Relaxed crystal structures

Hf5C3N2 (R-3m), relaxed in r2SCAN:
{"group": "R-3m", "cell": {"a": 3.25, "c": 39.845}, "sites": [["Hf", "3a", 0, 0, 0], ["Hf", "6c", 0, 0, 0.1992], ["Hf", "6c", 0, 0, 0.3993], ["C", "3b", 0, 0, 0.5], ["C", "6c", 0, 0, 0.2989], ["N", "6c", 0, 0, 0.1002]]}

La2Th3CN4 (R-3m), relaxed in r2SCAN:
{"group": "R-3m", "cell": {"a": 3.725, "c": 45.564}, "sites": [["Th", "3a", 0, 0, 0], ["Th", "6c", 0, 0, 0.2007], ["La", "6c", 0, 0, 0.3999], ["C", "3b", 0, 0, 0.5], ["N", "6c", 0, 0, 0.3039], ["N", "6c", 0, 0, 0.1015]]}

Y2Hf3CN4 (R-3m), relaxed in r2SCAN:
{"group": "R-3m", "cell": {"a": 3.295, "c": 40.846}, "sites": [["Hf", "3a", 0, 0, 0], ["Hf", "6c", 0, 0, 0.1984], ["Y", "6c", 0, 0, 0.4006], ["C", "3b", 0, 0, 0.5], ["N", "6c", 0, 0, 0.303], ["N", "6c", 0, 0, 0.1028]]}

Hf3Ta2C5 (R-3m), relaxed in r2SCAN:
{"group": "R-3m", "cell": {"a": 3.224, "c": 39.577}, "sites": [["Hf", "3a", 0, 0, 0], ["Hf", "6c", 0, 0, 0.2005], ["Ta", "6c", 0, 0, 0.3996], ["C", "3b", 0, 0, 0.5], ["C", "6c", 0, 0, 0.2989], ["C", "6c", 0, 0, 0.0981]]}

CaHf4CN4 (R-3m), relaxed in PBEsol:
{"group": "R-3m", "cell": {"a": 3.227, "c": 40.191}, "sites": [["Ca", "3a", 0, 0, 0], ["Hf", "6c", 0, 0, 0.1986], ["Hf", "6c", 0, 0, 0.4018], ["C", "3b", 0, 0, 0.5], ["N", "6c", 0, 0, 0.2938], ["N", "6c", 0, 0, 0.1006]]}

SrZr4CN4 (R-3m), relaxed in r2SCAN:
{"group": "R-3m", "cell": {"a": 3.307, "c": 41.849}, "sites": [["Sr", "3a", 0, 0, 0], ["Zr", "6c", 0, 0, 0.1979], ["Zr", "6c", 0, 0, 0.4039], ["C", "3b", 0, 0, 0.5], ["N", "6c", 0, 0, 0.2903], ["N", "6c", 0, 0, 0.1019]]}

CaTa4C5 (R-3m), relaxed in PBEsol:
{"group": "R-3m", "cell": {"a": 3.172, "c": 40.263}, "sites": [["Ca", "3a", 0, 0, 0], ["Ta", "6c", 0, 0, 0.198], ["Ta", "6c", 0, 0, 0.4034], ["C", "3b", 0, 0, 0.5], ["C", "6c", 0, 0, 0.291], ["C", "6c", 0, 0, 0.1036]]}

Y2Zr3CN4 (R3m), relaxed in r2SCAN:
{"group": "R3m", "cell": {"a": 3.337, "c": 41.048}, "sites": [["Zr", "3a", 0, 0, 0], ["C", "3a", 0, 0, 0.6986], ["Zr", "3a", 0, 0, 0.3974], ["N", "3a", 0, 0, 0.0966], ["Y", "3a", 0, 0, 0.7986], ["N", "3a", 0, 0, 0.5003], ["Y", "3a", 0, 0, 0.2012], ["N", "3a", 0, 0, 0.9046], ["Zr", "3a", 0, 0, 0.6021], ["N", "3a", 0, 0, 0.2995]]}

LaZr4C2N3 (R-3m), relaxed in PBEsol:
{"group": "R-3m", "cell": {"a": 3.304, "c": 41.671}, "sites": [["La", "3a", 0, 0, 0], ["Zr", "6c", 0, 0, 0.1989], ["Zr", "6c", 0, 0, 0.4041], ["N", "3b", 0, 0, 0.5], ["N", "6c", 0, 0, 0.2921], ["C", "6c", 0, 0, 0.1035]]}

SrYZr8C3N7 (P2/m), relaxed in PBEsol:
{"group": "P2/m", "cell": {"a": 5.696, "b": 3.283, "c": 13.749, "beta": 97.87}, "sites": [["Sr", "1a", 0, 0, 0], ["Y", "1e", 0.5, 0.5, 0], ["N", "2m", 0.696, 0, 0.1145], ["N", "2n", 0.2161, 0.5, 0.1195], ["Zr", "2m", 0.4029, 0, 0.2077], ["Zr", "2n", 0.9005, 0.5, 0.2074], ["N", "2m", 0.0985, 0, 0.3037], ["C", "2n", 0.605, 0.5, 0.3055], ["Zr", "2m", 0.8, 0, 0.4026], ["Zr", "2n", 0.3029, 0.5, 0.4031], ["C", "1g", 0.5, 0, 0.5], ["N", "1f", 0, 0.5, 0.5]]}

CaYHf8C3N7 (P2/m), relaxed in r2SCAN:
{"group": "P2/m", "cell": {"a": 5.641, "b": 3.255, "c": 13.579, "beta": 97.89}, "sites": [["Ca", "1a", 0, 0, 0], ["Y", "1e", 0.5, 0.5, 0], ["N", "2m", 0.7035, 0, 0.1129], ["N", "2n", 0.2076, 0.5, 0.115], ["Hf", "2m", 0.4023, 0, 0.2063], ["Hf", "2n", 0.9005, 0.5, 0.2048], ["N", "2m", 0.0993, 0, 0.3024], ["C", "2n", 0.6034, 0.5, 0.3034], ["Hf", "2m", 0.7975, 0, 0.4015], ["Hf", "2n", 0.3052, 0.5, 0.4028], ["C", "1g", 0.5, 0, 0.5], ["N", "1f", 0, 0.5, 0.5]]}

NaYHf8C2N8 (P2/m), relaxed in PBEsol:
{"group": "P2/m", "cell": {"a": 5.576, "b": 3.224, "c": 13.476, "beta": 97.66}, "sites": [["Na", "1a", 0, 0, 0], ["Y", "1e", 0.5, 0.5, 0], ["N", "2m", 0.7019, 0, 0.1146], ["N", "2n", 0.2171, 0.5, 0.1205], ["Hf", "2m", 0.4002, 0, 0.2053], ["Hf", "2n", 0.9051, 0.5, 0.2017], ["N", "2m", 0.1003, 0, 0.3008], ["N", "2n", 0.6045, 0.5, 0.3012], ["Hf", "2m", 0.8028, 0, 0.4036], ["Hf", "2n", 0.302, 0.5, 0.404], ["C", "1g", 0.5, 0, 0.5], ["C", "1f", 0, 0.5, 0.5]]}

CaSmHf8C3N7 (P2/m), relaxed in r2SCAN:
{"group": "P2/m", "cell": {"a": 5.652, "b": 3.26, "c": 13.675, "beta": 97.84}, "sites": [["Ca", "1a", 0, 0, 0], ["Sm", "1e", 0.5, 0.5, 0], ["N", "2m", 0.7102, 0, 0.1182], ["N", "2n", 0.2049, 0.5, 0.118], ["Hf", "2m", 0.4026, 0, 0.2081], ["Hf", "2n", 0.9011, 0.5, 0.2062], ["N", "2m", 0.1008, 0, 0.3045], ["C", "2n", 0.6032, 0.5, 0.3049], ["Hf", "2m", 0.7979, 0, 0.4024], ["Hf", "2n", 0.3057, 0.5, 0.4037], ["C", "1g", 0.5, 0, 0.5], ["N", "1f", 0, 0.5, 0.5]]}

CaYHf8C3N7 (R3m), relaxed in r2SCAN:
{"group": "R3m", "cell": {"a": 3.257, "c": 80.816}, "sites": [["Ca", "3a", 0, 0, 0.0001], ["N", "3a", 0, 0, 0.353], ["Hf", "3a", 0, 0, 0.7008], ["N", "3a", 0, 0, 0.0499], ["Y", "3a", 0, 0, 0.4021], ["N", "3a", 0, 0, 0.7535], ["Hf", "3a", 0, 0, 0.103], ["C", "3a", 0, 0, 0.4527], ["Hf", "3a", 0, 0, 0.8019], ["N", "3a", 0, 0, 0.1519], ["Hf", "3a", 0, 0, 0.5019], ["C", "3a", 0, 0, 0.8513], ["Hf", "3a", 0, 0, 0.2007], ["N", "3a", 0, 0, 0.5506], ["Hf", "3a", 0, 0, 0.9007], ["C", "3a", 0, 0, 0.2499], ["Hf", "3a", 0, 0, 0.5993], ["N", "3a", 0, 0, 0.9497], ["Hf", "3a", 0, 0, 0.2991], ["N", "3a", 0, 0, 0.6466]]}
